Relaxed structures from a DFT study of interstitial H at the coincidence interface of B20 CoSi(001) with N-terminated TiN(111)

They can include metastable forms and reference structures, such as a clean host or a free molecule. Learned potentials proposed many of the starting structures, and made any amorphous part.

A periodic cell (Co72HN60Si72Ti45), relaxed in r2SCAN with the first 54 atoms held:
250
Lattice="8.7644 0 0 -4.3822 13.1466 0 0.7467 -0.1852 22.2947" pbc="T T T"
Ti 0.09 1.75 17.892
Ti 5.977 6.956 17.897
Ti 0.124 12.297 17.925
Ti 6.015 1.684 18.019
Ti 1.597 4.384 18.033
Ti 4.493 4.379 17.973
Ti 3.064 6.923 18.027
Ti 3.074 1.722 18.06
Ti 7.395 4.309 18.058
Ti 0.034 7.047 18.051
Ti 1.582 9.596 18.06
Ti 4.477 9.56 18.067
Ti -1.312 9.662 18.142
Ti -2.784 12.291 18.069
Ti 3.059 12.15 18.187
N 5.948 5.239 18.941
N 3.077 0.031 19.008
N 5.958 -0.015 18.958
N 1.532 2.603 18.969
N 4.574 2.638 19.04
N 7.462 2.602 19.043
N 3.011 5.203 19.038
N 0.084 5.272 19.012
N 8.906 0.105 19.114
N 4.559 7.703 19.064
N -1.406 7.953 19.092
N 0.186 10.664 19.104
N 1.567 7.877 19.211
N 3.033 10.432 19.178
N -2.846 10.471 19.238
Co 2.188 0.262 20.638
Si 5.327 7.133 20.629
Co -2.133 9.058 20.647
Co 2.132 9.245 20.639
Co 6.234 0.248 20.744
Si 5.294 2.733 20.652
Si 1.304 2.799 20.677
Si 0.887 11.247 20.675
Si -0.209 4.94 20.756
Co 2.172 4.979 20.778
Co 6.237 5.01 20.767
Si 1.281 7.085 20.806
Si -3.098 11.272 20.809
Si 8.546 0.301 20.894
Co 7.627 2.656 21.034
Co 3.392 11.308 21.538
Si 4.17 0.264 21.617
Si -0.113 9.065 21.648
Si 4.188 4.735 21.657
Co -0.956 6.961 21.7
Si 4.215 9.076 21.666
Co 3.294 2.582 21.787
Co 3.347 6.999 21.851
Co -1.056 11.274 21.852
Co 0.275 1.769 0.302
Co 4.822 1.874 0.51
Si 5.755 4.08 0.539
Si 1.227 4.103 0.639
Co 0.411 6.204 0.633
Co 4.812 10.548 0.627
Co 0.452 10.611 0.637
Si 1.316 12.822 0.612
Si -3.143 12.872 0.636
Co 4.82 6.247 0.675
Si 5.691 8.433 0.674
Si 1.282 8.494 0.719
Si 7.014 1.872 1.286
Si 2.672 1.848 1.485
Co -0.851 3.958 1.542
Co 3.581 4 1.546
Si -1.696 6.205 1.457
Si 2.66 10.675 1.469
Co 3.535 12.783 1.528
Si 2.682 6.241 1.556
Co -0.828 8.384 1.576
Co 3.561 8.416 1.598
Si -1.691 10.617 1.574
Co -0.83 12.785 1.558
Co 1.329 0.552 2.796
Co 5.731 0.558 2.771
Si 0.457 2.659 2.813
Si 4.882 2.668 2.811
Co 1.338 4.905 2.806
Co 5.743 4.901 2.785
Co 1.348 9.333 2.845
Co 5.726 9.312 2.846
Si 0.483 7.06 2.873
Si 4.881 7.059 2.871
Si 0.487 11.472 2.875
Si 4.855 11.46 2.865
Si 7.853 0.504 3.646
Si 3.489 0.491 3.68
Co 2.607 2.712 3.695
Co 6.994 2.709 3.7
Si -0.891 4.862 3.658
Si 3.498 4.861 3.665
Co -1.755 7.11 3.725
Co 2.619 7.119 3.735
Si -0.887 9.258 3.712
Si 3.484 9.28 3.707
Co 2.624 11.511 3.73
Co -1.76 11.502 3.757
Co 0.426 1.805 4.974
Co 4.818 1.801 4.983
Si 5.683 4.034 5.012
Si 1.296 4.051 5.013
Co 0.434 6.201 4.999
Co 4.816 6.192 4.985
Co 0.432 10.603 5.02
Co 4.809 10.599 5.032
Si -3.093 12.815 5.05
Si 1.302 8.448 5.064
Si 5.696 8.447 5.057
Si 1.295 12.815 5.066
Si 2.675 1.846 5.841
Si -1.691 6.25 5.846
Si 7.049 1.848 5.857
Co -0.847 4.001 5.881
Co 3.542 3.981 5.87
Si 2.677 6.252 5.852
Co -0.828 8.405 5.936
Co 3.537 8.409 5.917
Si -1.683 10.636 5.919
Si 2.663 10.647 5.896
Co 3.522 12.755 5.931
Co -0.839 12.753 5.957
Si 0.501 2.697 7.149
Co 1.368 4.928 7.148
Co 5.758 4.896 7.127
Co 1.364 0.527 7.168
Co 5.734 0.526 7.195
Si 4.866 2.647 7.243
Si 4.877 7.065 7.166
Co 1.353 9.345 7.177
Co 5.786 9.308 7.187
Si 0.505 7.102 7.268
Si 0.488 11.433 7.346
Si 4.874 11.464 7.251
Si 3.481 4.822 8
Co -1.744 7.057 8.046
Si 7.825 0.439 8.092
Si 3.508 0.546 8.087
Co 2.65 2.72 8.07
Co 7.012 2.761 8.095
Si -0.875 4.877 8.053
Co 2.613 7.105 8.091
Si 3.423 9.209 8.092
Si -0.8 9.207 8.181
Co -1.708 11.429 8.255
Co 2.465 11.543 8.45
Co 0.407 1.862 9.168
Co 4.796 6.12 9.174
Co 4.752 10.537 9.242
Co 0.498 6.166 9.325
Si 5.672 4.047 9.36
Si 1.342 4.067 9.377
Si 5.621 8.342 9.354
H -0.435 11.791 9.363
Si -3.115 12.881 9.402
Co 4.871 1.831 9.464
Co 0.293 10.426 10.021
Si 7.148 1.868 10.22
Si 2.732 6.035 10.226
Si 1.306 12.894 10.157
Co -1.082 8.096 10.261
Co 3.615 8.144 10.255
Si 1.241 8.166 10.291
Co -1.044 12.979 10.286
Si 2.329 1.923 10.362
Co 3.587 3.88 10.393
Co -0.678 4.073 10.382
Si 6.772 5.984 10.4
Si -2.072 10.254 10.399
Si 2.764 10.326 10.36
Co 3.677 12.866 10.381
N 7.378 2.654 11.802
N 3.023 5.25 11.825
N 1.629 2.472 11.94
N 4.488 2.703 11.864
N 0.052 5.173 11.949
N 1.587 13.023 11.944
N 8.915 -0.05 12.024
N 6.016 5.426 11.969
N 1.538 7.851 12.032
N 4.467 7.931 11.995
N -2.738 10.484 11.999
N 0.155 10.525 12.001
N 3.027 -0.013 12.08
N -1.352 7.885 12.098
N 2.985 10.521 12.067
Ti 4.507 0.976 12.856
Ti 0.146 3.482 12.89
Ti 7.44 0.846 12.957
Ti 3.037 3.515 12.98
Ti 5.932 3.562 12.978
Ti 1.511 6.089 13.013
Ti 4.518 6.205 12.98
Ti 3.053 8.739 13.014
Ti 0.09 8.82 12.976
Ti -1.294 11.434 13.011
Ti 4.52 11.412 12.99
Ti 1.575 0.83 13.108
Ti -1.315 6.168 13.125
Ti 5.949 8.74 13.075
Ti 1.552 11.382 13.142
N 5.955 1.758 14.216
N 4.49 4.405 14.235
N 0.099 1.729 14.281
N 3.069 1.75 14.279
N 1.565 4.34 14.252
N 7.428 4.352 14.264
N 0.134 6.995 14.338
N 3.012 6.998 14.291
N 5.946 7.023 14.32
N 4.49 9.637 14.333
N -2.807 12.226 14.334
N 0.119 12.257 14.342
N 3.055 12.257 14.307
N -1.335 9.641 14.351
N 1.565 9.62 14.365
Ti 7.418 2.643 15.441
Ti 3.051 -0.003 15.509
Ti 5.979 0.032 15.481
Ti 1.579 2.615 15.486
Ti 4.512 2.62 15.469
Ti 0.114 5.209 15.539
Ti 3.044 5.248 15.468
Ti 5.947 5.267 15.483
Ti -1.328 7.9 15.54
Ti 1.571 7.879 15.54
Ti 4.471 7.871 15.541
Ti 8.865 -0.057 15.56
Ti -2.803 10.5 15.571
Ti 0.107 10.49 15.57
Ti 3.055 10.495 15.585
N 1.593 0.861 16.731
N 4.506 0.905 16.71
N 7.422 0.866 16.694
N 0.108 3.498 16.689
N 3.032 3.491 16.701
N 5.969 3.492 16.676
N -1.323 6.125 16.712
N 1.561 6.124 16.737
N 4.477 6.101 16.711
N 1.609 11.387 16.748
N 3.031 8.727 16.801
N 0.109 8.78 16.799
N 5.965 8.772 16.764
N -1.358 11.388 16.767
N 4.498 11.366 16.819

A slab (Co72HN60Si72Ti45, net moment 2 μB), relaxed in r2SCAN with the first 54 atoms held:
250
Lattice="8.7644 0 0 -4.3822 13.1466 0 0 0 33.54" pbc="T T F"
Ti 0.09 1.75 12.358
Ti 4.493 4.379 12.439
Ti 5.977 6.956 12.363
Ti 0.124 12.297 12.391
Ti 3.074 1.722 12.526
Ti 6.015 1.684 12.485
Ti -1.369 4.309 12.524
Ti 1.597 4.384 12.499
Ti 3.064 6.923 12.493
Ti 0.034 7.047 12.517
Ti 1.582 9.596 12.526
Ti 4.477 9.56 12.533
Ti -2.784 12.291 12.535
Ti -1.312 9.662 12.608
Ti 3.059 12.15 12.653
N 1.532 2.603 13.435
N 5.948 5.239 13.408
N 1.576 13.132 13.424
N 3.077 0.031 13.474
N 4.574 2.638 13.506
N 7.462 2.602 13.509
N 3.011 5.203 13.504
N 0.084 5.272 13.478
N 4.559 7.703 13.53
N 0.142 0.105 13.58
N -1.406 7.953 13.558
N 3.033 10.432 13.644
N 0.186 10.664 13.57
N 1.567 7.877 13.677
N -2.846 10.471 13.704
Co 2.188 0.262 15.104
Si 5.294 2.733 15.118
Si 1.304 2.799 15.143
Si 5.327 7.133 15.095
Co -2.133 9.058 15.113
Co 2.132 9.245 15.105
Si 0.887 11.247 15.142
Co 6.234 0.248 15.21
Si -0.209 4.94 15.222
Co 2.172 4.979 15.244
Co 6.237 5.01 15.233
Si 1.281 7.085 15.272
Si -3.098 11.272 15.275
Si 8.546 0.301 15.36
Co 7.627 2.656 15.5
Co 3.392 11.308 16.004
Si 4.17 0.264 16.083
Si 4.188 4.735 16.123
Si -0.113 9.065 16.114
Si 4.215 9.076 16.132
Co -0.956 6.961 16.166
Co 3.294 2.582 16.253
Co 3.347 6.999 16.317
Co -1.056 11.274 16.318
H -1.333 7.949 5.46
N 0.123 0.019 6.528
N 3.041 0.014 6.527
N 5.964 0.023 6.522
N 1.584 2.659 6.502
N 4.499 2.659 6.5
N 7.425 2.659 6.498
N 0.111 5.303 6.518
N 3.039 5.314 6.512
N 5.975 5.304 6.509
N -1.34 7.925 6.479
N 1.57 7.944 6.542
N 4.511 7.947 6.539
N 0.127 10.531 6.549
N 3.043 10.548 6.55
N -2.806 10.531 6.554
Ti 1.58 0.944 7.28
Ti 4.503 0.942 7.276
Ti 7.427 0.945 7.277
Ti 0.125 3.566 7.269
Ti 3.042 3.584 7.267
Ti 5.959 3.566 7.263
Ti -1.341 6.142 7.334
Ti 1.58 6.214 7.304
Ti 4.501 6.211 7.29
Ti 3.041 8.842 7.334
Ti -1.34 11.456 7.317
Ti 1.589 11.469 7.321
Ti 4.496 11.464 7.333
Ti -2.85 8.861 7.373
Ti 0.167 8.863 7.367
N 0.121 1.748 8.806
N 3.043 1.744 8.811
N 5.963 1.746 8.802
N -1.342 4.382 8.784
N 1.582 4.373 8.805
N 4.499 4.383 8.794
N 0.113 7.018 8.829
N 3.033 7.01 8.826
N 5.977 7.02 8.81
N -1.337 9.627 8.847
N 4.504 9.635 8.841
N 0.122 12.247 8.833
N 3.046 12.25 8.832
N -2.8 12.251 8.845
N 1.576 9.626 8.852
Ti 3.027 0.001 9.939
Ti 1.579 2.633 9.918
Ti 4.503 2.635 9.938
Ti 7.419 2.668 9.89
Ti 3.039 5.27 9.929
Ti 5.955 5.293 9.935
Ti 1.61 13.142 9.948
Ti 0.122 5.284 9.986
Ti -1.337 7.913 9.96
Ti 1.585 7.886 10.021
Ti 4.483 7.888 10.001
Ti -2.804 10.498 10.034
Ti 0.123 10.525 9.988
Ti 3.054 10.486 10.028
Ti -4.268 13.12 9.985
N 0.106 3.505 11.141
N 5.97 3.493 11.139
N 1.592 0.863 11.185
N 4.506 0.898 11.164
N 7.427 0.865 11.152
N 3.037 3.495 11.168
N -1.325 6.141 11.165
N 1.56 6.131 11.206
N 4.485 6.106 11.167
N -2.799 8.779 11.226
N 0.111 8.78 11.248
N -1.351 11.395 11.218
N 1.609 11.384 11.209
N 3.035 8.73 11.26
N 4.499 11.373 11.271
Co 1.008 1.594 17.077
Co 5.558 1.697 17.279
Si 6.506 3.892 17.303
Si 1.96 3.914 17.408
Co 1.143 6.014 17.409
Si -2.33 8.254 17.446
Co -3.235 10.38 17.394
Co 1.186 10.422 17.412
Si 2.046 12.642 17.381
Si -2.401 12.691 17.405
Co 5.551 6.049 17.46
Si 2.024 8.308 17.489
Si 7.748 1.696 18.061
Si -0.957 6.026 18.232
Si 3.408 1.666 18.256
Co 4.328 3.821 18.327
Si 3.412 6.058 18.331
Si -0.955 10.438 18.341
Si 3.385 10.484 18.255
Co -0.092 12.607 18.332
Co 4.275 12.584 18.307
Co -0.115 3.782 18.351
Co -0.087 8.191 18.352
Co 4.299 8.22 18.368
Co 6.48 0.381 19.542
Co 2.06 0.376 19.566
Si 1.199 2.48 19.608
Si 5.617 2.483 19.591
Co 2.075 4.724 19.586
Co 6.479 4.723 19.555
Co -2.299 9.124 19.611
Co 2.081 9.14 19.622
Si -3.173 11.277 19.647
Si 1.22 11.287 19.648
Si 1.216 6.873 19.664
Si 5.61 6.88 19.668
Si 8.596 0.329 20.43
Si 4.223 0.322 20.45
Co 3.343 2.545 20.479
Co 7.721 2.56 20.487
Si -0.153 4.687 20.462
Si 4.228 4.681 20.465
Co -1.026 6.92 20.52
Co 3.353 6.928 20.528
Si -0.158 9.071 20.487
Si 4.22 9.087 20.483
Co -1.028 11.325 20.523
Co 3.353 11.328 20.509
Co 1.157 1.634 21.776
Co 5.55 1.633 21.764
Si 2.032 3.864 21.833
Si 6.42 3.865 21.84
Co 1.162 6.009 21.799
Co 5.546 6.002 21.789
Si -2.345 8.255 21.848
Co -3.222 10.403 21.793
Co 1.159 10.407 21.793
Si -2.354 12.646 21.832
Si 2.038 12.65 21.826
Si 2.035 8.258 21.85
Si 3.406 1.683 22.636
Si 7.787 1.682 22.639
Co -0.108 3.822 22.705
Co 4.274 3.821 22.699
Si -0.975 6.06 22.656
Si 3.408 6.06 22.657
Co -0.107 8.209 22.715
Co 4.275 8.21 22.713
Si -0.979 10.452 22.658
Si 3.404 10.454 22.653
Co -0.106 12.597 22.698
Co 4.274 12.598 22.699
Co 2.094 0.375 23.975
Co 6.476 0.374 23.977
Si 1.203 2.509 24.048
Si 5.586 2.507 24.044
Co 2.094 4.749 23.981
Co 6.476 4.751 23.982
Co -2.288 9.137 23.987
Co 2.093 9.14 23.985
Si 1.205 6.891 24.056
Si 5.587 6.891 24.055
Si -3.18 11.279 24.052
Si 1.203 11.281 24.052
Si 4.219 0.309 24.861
Si 8.6 0.309 24.862
Co 3.339 2.534 24.869
Co 7.719 2.535 24.871
Si -0.162 4.688 24.866
Si 4.221 4.687 24.865
Co -1.044 6.916 24.878
Co 3.339 6.916 24.878
Si -0.163 9.073 24.871
Si 4.219 9.073 24.869
Co -1.045 11.303 24.875
Co 3.338 11.303 24.875
Co 1.198 1.603 26.149
Co 5.58 1.604 26.148
Co 1.198 5.984 26.155
Co 5.58 5.984 26.155
Co -3.185 10.37 26.154
Co 1.197 10.37 26.154
Si 2.07 3.837 26.414
Si 6.452 3.838 26.415
Si -2.314 8.222 26.416
Si 2.068 8.222 26.417
Si -2.313 12.606 26.416
Si 2.069 12.606 26.414
Si 3.438 1.606 27.033
Si 7.82 1.606 27.034
Co -0.124 3.777 26.99
Co 4.258 3.777 26.989
Si -0.944 5.986 27.039
Si 3.438 5.985 27.038
Co -0.126 8.161 26.994
Co 4.257 8.161 26.993
Si -0.945 10.372 27.038
Si 3.437 10.371 27.038
Co -0.125 12.546 26.989
Co 4.257 12.546 26.989

A slab (Co72HN60Si72Ti45, net moment 2.8 μB), relaxed in r2SCAN with the first 54 atoms held:
250
Lattice="8.7644 0 0 -4.3822 13.1466 0 0 0 33.54" pbc="T T F"
Ti 0.09 1.75 12.358
Ti 4.493 4.379 12.439
Ti 5.977 6.956 12.363
Ti 0.124 12.297 12.391
Ti 3.074 1.722 12.526
Ti 6.015 1.684 12.485
Ti -1.369 4.309 12.524
Ti 1.597 4.384 12.499
Ti 3.064 6.923 12.493
Ti 0.034 7.047 12.517
Ti 1.582 9.596 12.526
Ti 4.477 9.56 12.533
Ti -2.784 12.291 12.535
Ti -1.312 9.662 12.608
Ti 3.059 12.15 12.653
N 1.532 2.603 13.435
N 5.948 5.239 13.408
N 1.576 13.132 13.424
N 3.077 0.031 13.474
N 4.574 2.638 13.506
N 7.462 2.602 13.509
N 3.011 5.203 13.504
N 0.084 5.272 13.478
N 4.559 7.703 13.53
N 0.142 0.105 13.58
N -1.406 7.953 13.558
N 3.033 10.432 13.644
N 0.186 10.664 13.57
N 1.567 7.877 13.677
N -2.846 10.471 13.704
Co 2.188 0.262 15.104
Si 5.294 2.733 15.118
Si 1.304 2.799 15.143
Si 5.327 7.133 15.095
Co -2.133 9.058 15.113
Co 2.132 9.245 15.105
Si 0.887 11.247 15.142
Co 6.234 0.248 15.21
Si -0.209 4.94 15.222
Co 2.172 4.979 15.244
Co 6.237 5.01 15.233
Si 1.281 7.085 15.272
Si -3.098 11.272 15.275
Si 8.546 0.301 15.36
Co 7.627 2.656 15.5
Co 3.392 11.308 16.004
Si 4.17 0.264 16.083
Si 4.188 4.735 16.123
Si -0.113 9.065 16.114
Si 4.215 9.076 16.132
Co -0.956 6.961 16.166
Co 3.294 2.582 16.253
Co 3.347 6.999 16.317
Co -1.056 11.274 16.318
N 0.122 0.021 6.531
N 3.042 0.026 6.529
N 5.964 0.025 6.524
N 1.582 2.661 6.505
N 4.502 2.661 6.503
N 7.426 2.661 6.5
N 0.123 5.304 6.514
N 3.039 5.304 6.512
N 5.963 5.306 6.503
N -1.339 7.935 6.531
N 1.583 7.93 6.54
N 4.499 7.934 6.536
N -2.802 10.55 6.55
N 0.122 10.549 6.544
N 3.043 10.546 6.552
Ti 1.579 0.946 7.276
Ti 4.505 0.944 7.272
Ti 7.427 0.946 7.271
Ti 0.122 3.581 7.26
Ti 3.042 3.583 7.263
Ti 5.963 3.582 7.252
Ti -1.34 6.212 7.279
Ti 1.581 6.21 7.294
Ti 4.503 6.208 7.279
Ti -2.804 8.829 7.312
Ti 0.123 8.83 7.309
Ti 3.042 8.832 7.323
Ti -1.34 11.456 7.306
Ti 1.583 11.459 7.309
Ti 4.502 11.454 7.323
N 0.121 1.744 8.816
N 3.042 1.745 8.82
N 5.964 1.741 8.814
N -1.342 4.372 8.8
N 1.583 4.371 8.813
N 4.5 4.38 8.802
N 0.119 7.015 8.837
N 3.034 7.011 8.837
N 5.969 7.016 8.82
N 0.123 12.251 8.842
N 3.047 12.251 8.844
N -1.337 9.64 8.859
N 1.577 9.633 8.869
N 4.504 9.639 8.858
N -2.802 12.255 8.854
Ti 3.028 0 9.935
Ti 1.578 2.637 9.912
Ti 4.504 2.636 9.935
Ti 7.42 2.666 9.882
Ti 3.038 5.276 9.928
Ti 5.96 5.293 9.919
Ti 1.61 13.14 9.945
Ti 0.119 5.291 9.973
Ti -1.337 7.916 9.954
Ti 1.584 7.895 10.007
Ti 4.485 7.901 9.986
Ti -2.807 10.496 10.02
Ti 0.127 10.52 9.97
Ti 3.053 10.496 10.022
Ti -4.267 13.12 9.984
N 0.106 3.502 11.142
N 5.969 3.494 11.139
N 1.592 0.863 11.187
N 4.505 0.898 11.166
N 7.428 0.865 11.156
N 3.038 3.496 11.169
N -1.326 6.144 11.161
N 1.559 6.131 11.203
N 4.488 6.108 11.163
N -2.799 8.778 11.224
N 0.11 8.78 11.246
N -1.351 11.396 11.216
N 1.608 11.383 11.21
N 3.036 8.729 11.258
N 4.5 11.371 11.272
Co 1.008 1.594 17.076
Co 5.558 1.698 17.279
Si 6.506 3.892 17.303
Si 1.96 3.914 17.408
Co 1.143 6.014 17.409
Si -2.33 8.253 17.446
Co -3.236 10.38 17.394
Co 1.186 10.422 17.412
Si 2.046 12.642 17.381
Si -2.401 12.691 17.405
Co 5.551 6.049 17.46
Si 2.024 8.308 17.489
Si 7.748 1.696 18.059
Si -0.957 6.026 18.232
Si 3.408 1.666 18.256
Co -0.115 3.782 18.35
Co 4.329 3.821 18.327
Si 3.412 6.059 18.331
Si -0.955 10.437 18.341
Si 3.385 10.484 18.255
Co -0.092 12.606 18.332
Co 4.274 12.583 18.308
Co -0.088 8.19 18.352
Co 4.299 8.22 18.369
Co 6.48 0.38 19.541
Co 2.06 0.376 19.565
Si 1.199 2.48 19.607
Si 5.618 2.483 19.591
Co 2.076 4.725 19.586
Co 6.479 4.724 19.556
Co -2.3 9.123 19.611
Co 2.081 9.14 19.622
Si -3.174 11.276 19.648
Si 1.219 11.287 19.648
Si 1.216 6.874 19.665
Si 5.61 6.88 19.668
Si 8.596 0.328 20.43
Si 4.223 0.322 20.45
Co 3.343 2.545 20.478
Co 7.722 2.561 20.486
Si -0.152 4.688 20.462
Si 4.228 4.681 20.465
Co -1.026 6.92 20.521
Co 3.353 6.928 20.529
Si -0.158 9.071 20.488
Si 4.219 9.087 20.484
Co -1.027 11.324 20.523
Co 3.352 11.328 20.511
Co 1.156 1.634 21.774
Co 5.55 1.634 21.762
Si 2.033 3.865 21.832
Si 6.42 3.865 21.841
Co 1.162 6.01 21.801
Co 5.546 6.002 21.79
Si -2.346 8.255 21.849
Co -3.224 10.403 21.792
Co 1.158 10.406 21.794
Si -2.354 12.646 21.829
Si 2.036 12.65 21.824
Si 2.035 8.258 21.852
Si 3.409 1.683 22.634
Si 7.788 1.685 22.638
Co -0.106 3.824 22.704
Co 4.275 3.821 22.701
Si -0.975 6.06 22.657
Si 3.408 6.06 22.659
Co -0.108 8.21 22.718
Co 4.274 8.208 22.712
Si -0.98 10.453 22.661
Si 3.404 10.455 22.658
Co -0.106 12.594 22.699
Co 4.273 12.598 22.7
Co 2.1 0.376 23.967
Co 6.48 0.373 23.967
Si 1.205 2.507 24.041
Si 5.587 2.503 24.047
Co 2.094 4.75 23.981
Co 6.475 4.751 23.983
Co -2.289 9.136 23.987
Co 2.093 9.139 23.99
Si 1.203 6.891 24.06
Si 5.586 6.891 24.056
Si -3.178 11.283 24.052
Si 1.203 11.28 24.055
Si 4.216 0.306 24.867
Si 8.607 0.302 24.867
Co 3.343 2.533 24.867
Co 7.717 2.53 24.871
Si -0.164 4.68 24.87
Si 4.221 4.687 24.866
Co -1.044 6.914 24.881
Co 3.337 6.918 24.883
Si -0.167 9.075 24.873
Si 4.22 9.072 24.866
Co -1.051 11.308 24.879
Co 3.342 11.31 24.876
Co 1.204 1.611 26.131
Co -3.185 10.366 26.146
Co 5.588 1.593 26.154
Co 1.192 5.976 26.157
Co 5.578 5.985 26.155
Co 1.194 10.372 26.158
Si 2.066 3.829 26.419
Si 6.448 3.833 26.407
Si -2.318 8.222 26.413
Si 2.062 8.222 26.421
Si 2.067 12.599 26.424
Si -2.339 12.598 26.489
Si 3.433 1.605 27.032
Si 7.842 1.556 27.035
Co -0.133 3.751 26.999
Co 4.257 3.775 26.987
Si -0.948 5.976 27.041
Si 3.435 5.982 27.041
Co -0.131 8.158 27
Co 4.249 8.164 27
Si -0.947 10.375 27.039
Si 3.439 10.384 27.044
Co -0.132 12.547 26.994
Co 4.239 12.508 27.002
H 4.489 12.796 28.43
